Relaxed structures from a DFT study of S substituting for Ti at the coincidence interface of C54 TiSi2(001) with two sheets of graphene

They can include metastable forms and reference structures, such as a clean host or a free molecule. Learned potentials proposed many of the starting structures, and made any amorphous part.

A periodic cell (SSi64Ti31), relaxed in r2SCAN+rVV10:
96
Lattice="9.5415 0 0 4.7707 8.214 8.507 4.7707 -8.214 8.507" pbc="T T T"
Ti 1.208 -1.923 2.012
Ti 5.981 -1.927 2.016
Si 3.596 -0.613 2.004
Si 8.379 -0.61 2.005
Si 1.206 0.824 1.993
Si 5.98 0.827 1.994
Ti 7.171 -3.971 4.147
Si 4.795 -2.671 4.138
Si 9.582 -2.687 4.149
Si 2.404 -1.223 4.14
Si 7.195 -1.219 4.134
Ti 4.8 0.097 4.116
Ti 9.574 0.12 4.137
Si 2.402 1.447 4.087
Si 7.186 1.43 4.112
Si 4.792 2.864 4.088
Si 9.549 2.881 4.112
Ti 2.401 -4.006 4.158
Si 8.391 -4.742 6.237
Si 5.996 -0.638 6.243
Si 3.567 0.828 6.198
Ti 10.738 2.132 6.202
Ti 5.997 2.172 6.201
Si 3.628 3.482 6.197
Si 10.742 4.946 6.245
Si 3.598 -4.721 6.271
Si 5.988 -3.3 6.271
Si 10.745 -3.293 6.265
Ti 3.596 -1.959 6.258
Ti 8.366 -1.96 6.261
Si 10.755 -0.629 6.261
Si 8.362 0.827 6.255
Si 8.373 3.48 6.253
Si 5.981 4.937 6.262
Si 4.949 1.182 8.177
Si 11.787 3.123 8.178
Si 4.796 -6.768 8.377
Si 9.557 -6.781 8.367
Si 7.178 -5.337 8.369
Si 11.941 -5.349 8.378
Ti 4.788 -4.012 8.385
Ti 9.561 -4.006 8.389
Si 7.182 -2.688 8.391
Si 11.943 -2.687 8.381
Si 4.786 -1.277 8.402
Si 9.569 -1.24 8.394
Ti 7.183 0.095 8.407
Ti 11.972 0.118 8.388
Si 9.583 1.444 8.378
Si 7.152 2.867 8.379
Ti 4.766 4.193 8.389
Ti 9.553 4.217 8.407
Si 7.166 5.548 8.393
Si 11.951 5.586 8.4
Si 4.794 6.994 8.381
Si 9.555 6.996 8.392
S 13.141 2.155 9.54
Ti 8.368 -6.063 10.489
Ti 13.139 -6.062 10.498
Si 5.987 -4.733 10.5
Si 10.761 -4.729 10.499
Si 8.371 -3.294 10.512
Si 13.13 -3.295 10.514
Ti 5.985 -1.984 10.523
Ti 10.758 -1.987 10.519
Si 8.386 -0.651 10.533
Si 10.677 0.718 10.531
Ti 8.367 2.153 10.518
Si 6.062 3.591 10.533
Si 8.352 4.961 10.535
Si 13.122 -0.757 10.557
Si 6.108 0.735 10.598
Si 10.628 3.569 10.597
Si 13.157 5.068 10.559
Si 12.018 1.517 12.532
Si 14.259 2.792 12.533
Ti 7.166 -3.996 12.624
Ti 11.933 -4.019 12.644
Si 9.562 -2.681 12.646
Si 14.312 -2.685 12.64
Si 7.172 -1.234 12.645
Si 11.926 -1.217 12.657
Ti 9.566 0.104 12.665
Ti 14.337 0.072 12.655
Si 7.193 1.458 12.669
Si 9.544 2.85 12.669
Si 13.117 0.836 14.745
Ti 8.369 -1.95 14.764
Ti 13.142 -1.951 14.768
Si 10.765 -0.612 14.772
Si 15.522 -0.607 14.777
Si 8.372 0.815 14.779
Ti 10.763 2.145 14.751
Ti 15.515 2.158 14.751
Ti 11.948 0.106 16.896
Ti 16.719 0.114 16.891

A periodic cell (SSi64Ti31), relaxed in r2SCAN+rVV10:
96
Lattice="9.5415 0 0 4.7707 8.214 8.507 4.7707 -8.214 8.507" pbc="T T T"
Ti 1.402 -1.977 2.1
Ti 6.181 -2.018 2.102
Si 3.784 -0.661 2.108
Si 8.562 -0.671 2.102
Si 1.394 0.786 2.107
Si 6.178 0.769 2.105
Ti 2.565 -4.068 4.216
Ti 7.351 -4.012 4.25
Si 4.956 -2.711 4.226
Si 9.76 -2.731 4.227
Si 2.584 -1.265 4.237
Si 7.365 -1.267 4.225
Ti 4.98 0.058 4.221
Ti 9.753 0.07 4.237
Si 2.6 1.394 4.224
Si 7.369 1.394 4.209
Si 4.993 2.819 4.187
Si 9.755 2.825 4.218
Ti 6.18 -6.093 6.349
Si 10.939 -3.324 6.349
Ti 8.55 -2.006 6.341
Si 8.533 0.768 6.335
Ti 6.182 2.123 6.317
Ti 10.953 2.112 6.342
Si 3.836 3.451 6.261
Si 8.564 3.458 6.337
Si 6.188 4.903 6.319
Si 10.957 4.88 6.336
Ti 10.939 -6.097 6.355
Si 8.576 -4.773 6.351
Si 3.77 -4.75 6.351
Si 6.159 -3.317 6.351
Ti 3.784 -1.979 6.355
Si 6.167 -0.636 6.35
Si 10.942 -0.65 6.373
Si 3.808 0.809 6.365
Si 9.677 1.454 8.428
Si 12.232 2.941 8.354
Ti 4.984 4.218 8.425
Ti 7.362 -8.149 8.503
Ti 12.139 -8.129 8.488
Si 4.984 -6.809 8.474
Si 9.762 -6.803 8.493
Si 7.369 -5.376 8.473
Si 12.136 -5.373 8.474
Ti 4.977 -4.044 8.465
Ti 9.752 -4.03 8.482
Si 7.351 -2.716 8.469
Si 12.136 -2.7 8.47
Si 9.715 -1.272 8.482
Si 4.984 -1.22 8.475
Ti 7.339 0.09 8.482
Ti 12.125 0.112 8.517
Si 4.984 1.5 8.48
Si 7.343 2.86 8.455
Ti 9.758 4.183 8.467
Si 7.355 5.515 8.466
Si 12.142 5.5 8.485
Si 9.749 6.948 8.496
Si 4.975 6.962 8.482
S 12.388 1.908 10.434
Si 10.59 0.598 10.497
Ti 8.552 -6.105 10.598
Ti 13.325 -6.104 10.597
Si 6.166 -4.776 10.589
Si 10.95 -4.758 10.588
Si 8.551 -3.337 10.594
Si 13.327 -3.337 10.598
Ti 6.163 -2.018 10.601
Ti 10.94 -1.988 10.6
Si 13.375 -0.823 10.61
Si 8.438 -0.711 10.634
Si 6.117 0.786 10.624
Ti 8.495 2.111 10.601
Si 6.114 3.441 10.582
Si 8.491 4.907 10.59
Si 13.376 4.965 10.616
Si 10.73 3.536 10.661
Ti 12.135 -4.056 12.721
Ti 7.355 -4.044 12.702
Si 9.746 -2.72 12.719
Si 14.507 -2.737 12.731
Si 12.124 -1.214 12.729
Ti 9.737 0.049 12.749
Si 7.339 1.381 12.743
Si 9.724 2.79 12.74
Si 14.448 2.755 12.683
Si 7.336 -1.289 12.755
Ti 14.525 0.016 12.783
Si 12.265 1.38 12.805
Ti 8.569 -1.999 14.858
Ti 13.34 -1.981 14.854
Si 15.723 -0.656 14.894
Si 10.951 -0.64 14.873
Si 8.555 0.783 14.867
Si 13.353 0.784 14.921

A periodic cell (SSi64Ti31), relaxed in r2SCAN+rVV10:
96
Lattice="9.5415 0 0 4.7707 8.214 8.507 4.7707 -8.214 8.507" pbc="T T T"
Ti 1.234 -2.002 2.09
Ti 6.007 -1.995 2.096
Si 3.623 -0.687 2.104
Si 8.38 -0.684 2.103
Si 1.237 0.752 2.116
Si 6.012 0.751 2.118
Si 4.821 -2.739 4.222
Si 9.578 -2.702 4.215
Si 2.43 -1.293 4.225
Si 7.192 -1.292 4.235
Ti 4.81 0.034 4.23
Ti 9.579 0.039 4.233
Si 2.429 1.359 4.248
Si 7.192 1.373 4.237
Si 4.808 2.805 4.249
Si 9.587 2.79 4.238
Si 10.779 -0.68 6.346
Si 8.387 0.741 6.346
Si 8.391 3.42 6.345
Si 6 4.84 6.347
Ti 10.791 -6.155 6.414
Ti 5.99 -6.114 6.415
Si 3.616 -4.806 6.362
Si 8.359 -4.805 6.421
Si 6.005 -3.349 6.356
Si 10.787 -3.341 6.373
Ti 3.616 -2.023 6.354
Ti 8.388 -2.024 6.357
Si 5.996 -0.686 6.351
Si 3.64 0.764 6.381
Ti 5.995 2.071 6.371
Ti 10.784 2.085 6.371
Si 3.598 3.398 6.38
Si 10.784 4.848 6.352
Ti 7.187 -8.191 8.502
Ti 11.954 -8.167 8.481
Si 4.801 -6.858 8.503
Si 9.585 -6.841 8.528
Si 7.195 -5.426 8.531
Si 11.978 -5.406 8.504
Ti 4.826 -4.095 8.481
Ti 9.593 -4.071 8.502
Si 7.198 -2.758 8.477
Si 11.989 -2.759 8.483
Si 4.832 -1.292 8.467
Si 9.585 -1.308 8.479
Ti 7.193 0.03 8.46
Ti 11.963 -0.003 8.47
Si 9.566 1.384 8.454
Si 7.214 2.777 8.453
Ti 9.587 4.135 8.461
Ti 4.817 4.168 8.471
Si 7.194 5.469 8.477
Si 11.947 5.452 8.467
Si 4.79 6.92 8.482
Si 9.583 6.918 8.477
Si 14.282 1.444 8.592
Si 12.039 2.715 8.594
Si 10.646 0.663 10.525
Si 6.137 3.497 10.524
Ti 8.39 -6.136 10.634
Ti 13.16 -6.136 10.624
Si 5.998 -4.803 10.625
Si 10.773 -4.806 10.623
Si 8.387 -3.368 10.613
Si 13.172 -3.369 10.611
Ti 6.002 -2.062 10.603
Ti 10.774 -2.055 10.599
Si 13.184 -0.831 10.564
Si 8.371 -0.726 10.589
Si 6.078 0.641 10.591
Ti 8.389 2.079 10.603
Si 10.698 3.518 10.592
Si 8.408 4.888 10.59
Si 13.138 4.997 10.566
S 13.161 2.084 11.583
Ti 7.199 -4.079 12.737
Ti 11.971 -4.084 12.739
Si 9.578 -2.759 12.731
Si 14.358 -2.76 12.741
Si 7.188 -1.313 12.729
Si 11.973 -1.348 12.722
Ti 9.576 0.022 12.716
Ti 14.33 0.046 12.736
Si 7.175 1.369 12.744
Si 9.604 2.791 12.745
Ti 7.205 4.143 12.718
Ti 11.991 4.121 12.738
Si 11.809 1.113 12.946
Si 14.511 3.053 12.95
Ti 8.392 -2.033 14.861
Ti 13.163 -2.033 14.864
Si 10.764 -0.71 14.879
Si 15.546 -0.704 14.862
Si 8.395 0.753 14.869
Si 13.191 0.752 14.926

A periodic cell (C48SSi42Ti20), relaxed in r2SCAN+rVV10 with the first 33 atoms held:
111
Lattice="7.103 4.1253 0 -7.1453 4.1253 0 0.7723 -0.3913 22.6461" pbc="T T T"
C 6.3 3.184 16.144
C 0.373 1.12 16.191
C 2.747 1.121 16.25
C -0.817 1.809 16.179
C 1.558 1.809 16.234
C 3.932 1.809 16.219
C -0.826 3.184 16.191
C 1.55 3.184 16.238
C 3.924 3.184 16.204
C -2.015 3.872 16.206
C 0.36 3.873 16.208
C 2.735 3.872 16.236
C 5.109 3.873 16.162
C 7.485 3.872 16.178
C -2.023 5.246 16.186
C 0.351 5.247 16.192
C 5.1 5.247 16.18
C -0.837 5.934 16.155
C 1.536 5.935 16.239
C 3.912 5.934 16.238
C 1.527 7.309 16.238
C -3.199 3.184 16.254
C -4.39 3.873 16.267
C 2.726 5.246 16.253
Ti 2.7 6.632 19.547
Si 2.602 1.173 19.602
Ti 0.351 2.51 19.553
Ti 5.094 2.506 19.554
Si -1.908 3.836 19.601
Si 2.838 3.839 19.601
Si 7.571 3.85 19.591
Si 0.211 5.307 19.597
Si 4.976 5.291 19.595
Ti 0.775 0.835 1.143
Si -1.572 2.216 1.148
Si 3.177 2.212 1.147
Si -4.021 3.58 1.144
Si 0.728 3.583 1.145
Ti -1.618 4.958 1.145
Ti 3.13 4.96 1.149
Si 0.784 6.341 1.145
Si 5.477 3.579 1.151
Ti -2.799 2.889 3.246
Ti 1.956 2.906 3.244
Si -5.151 4.288 3.245
Si -2.835 5.627 3.249
Si -0.441 1.511 3.251
Si -0.395 4.288 3.251
Si 4.351 4.286 3.255
Si 1.903 5.63 3.253
Ti -0.441 7.022 3.25
Si 1.924 1.509 5.334
Si -2.758 4.285 5.338
Ti -0.42 2.897 5.358
Ti 4.34 2.889 5.355
Si 2.005 4.303 5.375
Si 6.694 4.306 5.359
Si -0.45 5.625 5.372
Si 4.289 5.613 5.389
Ti 1.928 7.029 5.353
Si -3.888 2.38 7.444
Ti -3.995 4.969 7.442
Si -1.56 6.323 7.446
Si 0.678 7.717 7.449
Si 0.779 2.211 7.468
Si 3.096 3.431 7.484
Si -1.605 3.594 7.49
Ti 0.802 4.954 7.509
Ti 5.484 4.951 7.557
Si 3.206 4.939 9.317
Si 1.103 6.483 9.483
Ti 0.734 0.817 9.594
Si -1.561 2.396 9.615
Si 0.678 3.41 9.566
Ti -1.571 5.062 9.602
Si 3.153 2.064 9.727
Si -3.95 3.776 9.685
S -0.708 7.2 10.429
C -2.034 2.45 12.996
C 0.339 2.451 12.986
C 2.716 2.452 13.026
C -3.224 3.14 13.008
C -0.849 3.141 12.979
C 1.526 3.14 12.98
C -3.233 4.515 13.032
C -0.857 4.517 13.015
C 1.517 4.516 13.009
C -4.423 5.202 13.046
C 2.704 5.202 13.03
C 2.693 6.576 13.048
C 0.345 1.076 13.068
C 3.901 3.14 13.094
C -5.607 4.512 13.075
C 3.893 4.513 13.064
C -2.048 5.206 13.063
C 0.329 5.205 13.078
C 5.079 5.201 13.076
C 1.504 7.263 13.127
C 6.265 4.515 13.171
C -2.057 6.578 13.175
C 0.32 6.575 13.199
C -0.871 7.266 13.249
Ti -3.225 4.568 21.64
Ti 1.525 4.572 21.637
Ti 6.274 4.567 21.648
Si 1.548 1.84 21.69
Si -0.853 3.172 21.69
Si 3.895 3.174 21.691
Si -0.845 5.965 21.69
Si 3.905 5.962 21.684
Si 1.495 7.301 21.683

A periodic cell (C48SSi42Ti20), relaxed in r2SCAN+rVV10 with the first 33 atoms held:
111
Lattice="7.103 4.1253 0 -7.1453 4.1253 0 0.7723 -0.3913 22.6461" pbc="T T T"
C 6.3 3.184 16.144
C 0.373 1.12 16.191
C 2.747 1.121 16.25
C -0.817 1.809 16.179
C 1.558 1.809 16.234
C 3.932 1.809 16.219
C -0.826 3.184 16.191
C 1.55 3.184 16.238
C 3.924 3.184 16.204
C -2.015 3.872 16.206
C 0.36 3.873 16.208
C 2.735 3.872 16.236
C 5.109 3.873 16.162
C 7.485 3.872 16.178
C -2.023 5.246 16.186
C 0.351 5.247 16.192
C 5.1 5.247 16.18
C -0.837 5.934 16.155
C 1.536 5.935 16.239
C 3.912 5.934 16.238
C 1.527 7.309 16.238
C -3.199 3.184 16.254
C -4.39 3.873 16.267
C 2.726 5.246 16.253
Ti 2.7 6.632 19.547
Si 2.602 1.173 19.602
Ti 0.351 2.51 19.553
Ti 5.094 2.506 19.554
Si -1.908 3.836 19.601
Si 2.838 3.839 19.601
Si 7.571 3.85 19.591
Si 0.211 5.307 19.597
Si 4.976 5.291 19.595
Ti 0.777 0.837 1.175
Si -1.574 2.22 1.186
Si 3.182 2.22 1.187
Si -4.026 3.577 1.182
Si 0.721 3.582 1.19
Si 5.481 3.577 1.183
Ti -1.621 4.963 1.187
Ti 3.128 4.962 1.177
Si 0.786 6.348 1.177
Si -0.434 1.519 3.291
Ti -2.793 2.902 3.308
Ti 1.958 2.909 3.309
Si -5.14 4.306 3.297
Si -0.392 4.306 3.314
Si 4.351 4.278 3.289
Si -2.85 5.622 3.319
Si 1.901 5.633 3.29
Ti -0.445 7.015 3.301
Si 1.917 1.516 5.439
Ti -0.416 2.897 5.418
Ti 4.319 2.899 5.441
Si 6.681 4.3 5.395
Si 4.305 5.596 5.391
Ti 1.925 7.035 5.403
Si -2.752 4.278 5.468
Si 1.938 4.316 5.456
Si -0.455 5.644 5.472
Si -3.885 2.29 7.427
Si -6.371 3.76 7.405
Si 2.992 3.4 7.51
Si 0.678 2.14 7.605
Si -1.546 3.513 7.6
Ti 5.455 4.873 7.593
Si -1.733 6.226 7.551
Ti -3.996 4.925 7.655
Ti 0.776 5.046 7.669
Si 3.089 5.041 9.342
Si -0.384 7.146 9.269
Si -3.389 3.275 9.582
Si 0.863 3.463 9.631
Si -1.129 2.089 9.737
Ti -1.451 4.882 9.745
Si 3.11 2.432 9.806
S -5.071 4.558 10.046
Ti 5.011 3.973 10.771
C 5.094 2.49 12.65
C -2.053 5.228 12.637
C -0.851 4.544 12.656
C -0.845 3.178 12.835
C 3.898 3.177 12.817
C 6.289 3.18 12.753
C 0.339 5.243 12.771
C 0.337 6.614 12.846
C -2.031 2.498 12.899
C -3.225 4.554 12.908
C 1.518 4.555 12.924
C 3.891 4.553 12.898
C 6.28 4.551 12.856
C 5.079 5.245 12.862
C 0.359 1.117 13.012
C 0.343 2.489 12.968
C 2.715 2.485 12.982
C -3.217 3.183 12.987
C 1.529 3.176 12.981
C 2.699 5.246 12.992
C 1.543 0.429 13.117
C 2.732 1.117 13.063
C 2.698 6.615 13.062
C 1.504 7.3 13.055
Si 1.556 1.845 21.709
Si -0.856 3.175 21.71
Si 3.889 3.173 21.709
Ti -3.225 4.571 21.662
Ti 1.525 4.571 21.66
Ti 6.275 4.57 21.673
Si -0.842 5.964 21.708
Si 3.909 5.964 21.701
Si 1.494 7.303 21.699

A periodic cell (C48SSi42Ti20), relaxed in r2SCAN+rVV10 with the first 33 atoms held:
111
Lattice="7.103 4.1253 0 -7.1453 4.1253 0 0.7723 -0.3913 22.6461" pbc="T T T"
C 6.3 3.184 16.144
C 0.373 1.12 16.191
C 2.747 1.121 16.25
C -0.817 1.809 16.179
C 1.558 1.809 16.234
C 3.932 1.809 16.219
C -0.826 3.184 16.191
C 1.55 3.184 16.238
C 3.924 3.184 16.204
C -2.015 3.872 16.206
C 0.36 3.873 16.208
C 2.735 3.872 16.236
C 5.109 3.873 16.162
C 7.485 3.872 16.178
C -2.023 5.246 16.186
C 0.351 5.247 16.192
C 5.1 5.247 16.18
C -0.837 5.934 16.155
C 1.536 5.935 16.239
C 3.912 5.934 16.238
C 1.527 7.309 16.238
C -3.199 3.184 16.254
C -4.39 3.873 16.267
C 2.726 5.246 16.253
Ti 2.7 6.632 19.547
Si 2.602 1.173 19.602
Ti 0.351 2.51 19.553
Ti 5.094 2.506 19.554
Si -1.908 3.836 19.601
Si 2.838 3.839 19.601
Si 7.571 3.85 19.591
Si 0.211 5.307 19.597
Si 4.976 5.291 19.595
Ti 0.772 0.831 1.173
Si -1.572 2.215 1.183
Si 3.175 2.219 1.184
Si -4.033 3.575 1.177
Si 0.726 3.576 1.185
Si 5.474 3.569 1.177
Ti -1.628 4.957 1.181
Ti 3.129 4.959 1.174
Si 0.778 6.342 1.172
Si -0.444 1.502 3.296
Ti -2.802 2.893 3.293
Ti 1.949 2.902 3.316
Si -5.146 4.306 3.298
Si -0.408 4.276 3.294
Si 4.353 4.275 3.284
Si -2.851 5.62 3.309
Si 1.902 5.638 3.279
Ti -0.441 7.02 3.294
Ti -0.453 2.882 5.42
Ti 4.338 2.887 5.422
Si -2.747 4.295 5.447
Si 1.94 4.338 5.423
Si 6.683 4.288 5.409
Si -0.434 5.601 5.414
Si 4.299 5.592 5.398
Ti 1.943 7.031 5.407
Si 1.932 1.513 5.458
Si -3.783 2.43 7.443
Si -1.582 6.17 7.43
Si 3.04 3.509 7.451
Si -6.281 3.737 7.479
Si 0.726 2.265 7.56
Ti 5.479 4.857 7.62
Si -1.568 3.595 7.67
Ti -3.98 4.982 7.72
Ti 0.774 5.022 7.668
Si 3.236 4.993 9.312
Si -0.324 6.812 9.327
Si -4.864 3.093 9.558
Si 0.232 3.517 9.616
Ti 0.632 0.935 9.718
Si 2.661 2.597 9.687
Si -1.687 2.122 9.793
S -2.715 5.562 10.055
Ti 4.981 3.85 10.754
C 0.332 1.082 12.733
C 6.238 4.512 12.71
C -5.63 4.515 12.843
C 5.047 5.207 12.842
C -0.898 7.255 12.804
C 0.314 2.451 12.881
C 3.869 3.135 12.926
C 3.861 4.517 12.894
C -2.081 6.57 12.947
C 0.298 6.569 12.872
C 1.477 7.26 12.9
C 2.682 2.446 12.977
C -2.064 2.458 12.964
C -3.25 3.14 13.044
C -0.878 3.139 12.973
C 1.496 3.135 12.963
C -0.887 4.511 13.03
C 1.488 4.513 12.974
C -4.451 5.2 12.991
C 0.3 5.201 12.964
C 2.667 5.206 12.959
C 2.663 6.576 12.986
C -3.26 4.512 13.084
C -2.074 5.197 13.074
Si 1.553 1.84 21.707
Si -0.858 3.171 21.707
Si 3.888 3.171 21.707
Ti -3.226 4.568 21.66
Ti 1.524 4.568 21.659
Ti 6.273 4.567 21.669
Si -0.844 5.96 21.706
Si 3.907 5.961 21.699
Si 1.494 7.301 21.695

A periodic cell (C48SSi42Ti20), relaxed in r2SCAN+rVV10 with the first 33 atoms held:
111
Lattice="7.103 4.1253 0 -7.1453 4.1253 0 0.7723 -0.3913 22.6461" pbc="T T T"
C 6.3 3.184 16.144
C 0.373 1.12 16.191
C 2.747 1.121 16.25
C -0.817 1.809 16.179
C 1.558 1.809 16.234
C 3.932 1.809 16.219
C -0.826 3.184 16.191
C 1.55 3.184 16.238
C 3.924 3.184 16.204
C -2.015 3.872 16.206
C 0.36 3.873 16.208
C 2.735 3.872 16.236
C 5.109 3.873 16.162
C 7.485 3.872 16.178
C -2.023 5.246 16.186
C 0.351 5.247 16.192
C 5.1 5.247 16.18
C -0.837 5.934 16.155
C 1.536 5.935 16.239
C 3.912 5.934 16.238
C 1.527 7.309 16.238
C -3.199 3.184 16.254
C -4.39 3.873 16.267
C 2.726 5.246 16.253
Ti 2.7 6.632 19.547
Si 2.602 1.173 19.602
Ti 0.351 2.51 19.553
Ti 5.094 2.506 19.554
Si -1.908 3.836 19.601
Si 2.838 3.839 19.601
Si 7.571 3.85 19.591
Si 0.211 5.307 19.597
Si 4.976 5.291 19.595
Ti 0.779 0.832 1.158
Si -1.568 2.212 1.161
Si 3.181 2.21 1.16
Si -4.019 3.576 1.159
Si 0.726 3.582 1.161
Si 5.478 3.575 1.168
Ti -1.618 4.957 1.159
Ti 3.134 4.957 1.164
Si 0.785 6.339 1.161
Si -0.442 1.5 3.266
Ti -2.793 2.888 3.267
Ti 1.955 2.896 3.258
Si -5.147 4.276 3.269
Si -0.392 4.297 3.273
Si 4.351 4.279 3.283
Si -2.839 5.628 3.274
Si 1.902 5.628 3.271
Ti -0.443 7.018 3.276
Si 1.939 1.506 5.357
Ti -0.419 2.889 5.368
Ti 4.34 2.896 5.409
Si -2.769 4.281 5.362
Si 2.011 4.289 5.374
Si 6.704 4.3 5.392
Si -0.475 5.643 5.412
Si 4.301 5.621 5.423
Ti 1.944 7.013 5.389
Si 0.793 2.234 7.484
Si -3.893 2.288 7.544
Si 3.097 3.478 7.538
Si -1.557 3.643 7.465
Ti -4 4.947 7.477
Ti 0.794 4.961 7.465
Si 0.738 7.753 7.458
Ti 5.523 4.963 7.577
Si -1.586 6.366 7.585
Si 2.541 4.926 9.422
Si 0.369 6.523 9.446
Si -2.022 2.537 9.549
Ti 0.885 0.847 9.626
Si 0.482 3.46 9.563
Si 3.245 2.114 9.729
Si -4.108 3.722 9.7
Ti -1.648 4.984 9.661
S 5.632 4.714 10.1
C 0.239 4.001 12.943
C -0.952 4.691 12.929
C 1.444 0.564 13.026
C 1.436 1.94 13.028
C -2.129 2.625 13.028
C 0.245 2.627 13.006
C -4.511 4.001 13.032
C -2.138 4.001 12.982
C 2.613 4.002 13.027
C 7.36 4.001 13.038
C -3.327 4.69 13.036
C 1.424 4.689 12.957
C -0.961 6.067 12.97
C 1.415 6.065 12.963
C 3.789 6.063 13.042
C 0.225 6.753 12.979
C 2.6 6.752 13.01
C -0.939 1.939 13.059
C 3.811 1.94 13.064
C 2.622 2.628 13.051
C 4.995 2.628 13.054
C 4.987 4.002 13.102
C 3.798 4.689 13.07
C 6.172 4.69 13.099
Ti -3.226 4.565 21.648
Ti 1.523 4.569 21.648
Si 1.551 1.839 21.697
Si -0.855 3.169 21.698
Si 3.891 3.172 21.698
Ti 6.273 4.565 21.657
Si -0.845 5.963 21.698
Si 3.906 5.959 21.691
Si 1.494 7.299 21.689

A periodic cell (C48SSi42Ti20), relaxed in r2SCAN+rVV10 with the first 33 atoms held:
111
Lattice="7.103 4.1253 0 -7.1453 4.1253 0 0.7723 -0.3913 22.6461" pbc="T T T"
C 6.3 3.184 16.144
C 0.373 1.12 16.191
C 2.747 1.121 16.25
C -0.817 1.809 16.179
C 1.558 1.809 16.234
C 3.932 1.809 16.219
C -0.826 3.184 16.191
C 1.55 3.184 16.238
C 3.924 3.184 16.204
C -2.015 3.872 16.206
C 0.36 3.873 16.208
C 2.735 3.872 16.236
C 5.109 3.873 16.162
C 7.485 3.872 16.178
C -2.023 5.246 16.186
C 0.351 5.247 16.192
C 5.1 5.247 16.18
C -0.837 5.934 16.155
C 1.536 5.935 16.239
C 3.912 5.934 16.238
C 1.527 7.309 16.238
C -3.199 3.184 16.254
C -4.39 3.873 16.267
C 2.726 5.246 16.253
Ti 2.7 6.632 19.547
Si 2.602 1.173 19.602
Ti 0.351 2.51 19.553
Ti 5.094 2.506 19.554
Si -1.908 3.836 19.601
Si 2.838 3.839 19.601
Si 7.571 3.85 19.591
Si 0.211 5.307 19.597
Si 4.976 5.291 19.595
Ti 0.77 0.834 1.161
Si -1.575 2.217 1.167
Si 3.175 2.211 1.161
Si -4.025 3.577 1.162
Si 0.725 3.579 1.158
Si 5.47 3.574 1.167
Ti -1.623 4.957 1.161
Ti 3.127 4.96 1.163
Si 0.779 6.342 1.164
Si -0.45 1.5 3.282
Ti -2.804 2.884 3.279
Ti 1.95 2.903 3.266
Si -5.154 4.29 3.268
Si -0.405 4.277 3.267
Si 4.349 4.289 3.279
Si -2.842 5.626 3.268
Si 1.9 5.626 3.272
Ti -0.449 7.027 3.28
Si 1.911 1.506 5.363
Ti -0.426 2.895 5.389
Ti 4.321 2.894 5.381
Si -2.772 4.284 5.368
Si 2.003 4.305 5.397
Si 6.685 4.309 5.422
Si -0.432 5.611 5.369
Si 4.284 5.6 5.446
Ti 1.926 7.025 5.376
Si -1.583 6.269 7.415
Si 0.759 2.223 7.504
Si -3.935 2.365 7.501
Si 3.071 3.442 7.504
Si -1.639 3.587 7.517
Ti -3.992 4.972 7.476
Ti 0.777 4.975 7.536
Si 0.745 7.719 7.476
Ti 5.468 4.923 7.731
Si 3.052 4.951 9.357
Ti 0.678 0.859 9.614
Si 0.688 3.453 9.607
Ti -1.627 5.125 9.616
Si 0.778 6.512 9.582
Si -1.591 2.532 9.681
Si -4.047 3.746 9.721
Si 3.064 2.012 9.772
S 5.913 3.479 9.99
C -0.847 4.522 12.946
C 0.358 1.084 13.019
C -2.024 2.459 13.001
C 0.351 2.46 12.985
C 2.726 2.459 13.037
C -3.214 3.148 13.034
C -0.839 3.147 12.972
C 1.537 3.148 12.995
C 3.911 3.148 13.038
C -3.224 4.522 13.04
C 1.529 4.522 12.982
C 3.903 4.522 13.027
C 6.276 4.522 13.046
C -2.039 5.212 12.986
C 0.339 5.211 12.968
C 2.713 5.21 13.018
C 5.088 5.209 13.026
C -2.045 6.586 13.033
C 0.329 6.585 13.027
C 2.704 6.584 13.044
C -5.596 4.521 13.053
C -4.411 5.21 13.067
C -0.86 7.273 13.052
C 1.515 7.272 13.055
Ti -3.226 4.566 21.649
Ti 1.523 4.571 21.648
Si 1.548 1.838 21.698
Si -0.857 3.17 21.699
Si 3.892 3.173 21.698
Ti 6.272 4.566 21.659
Si -0.844 5.963 21.698
Si 3.906 5.962 21.692
Si 1.492 7.3 21.692
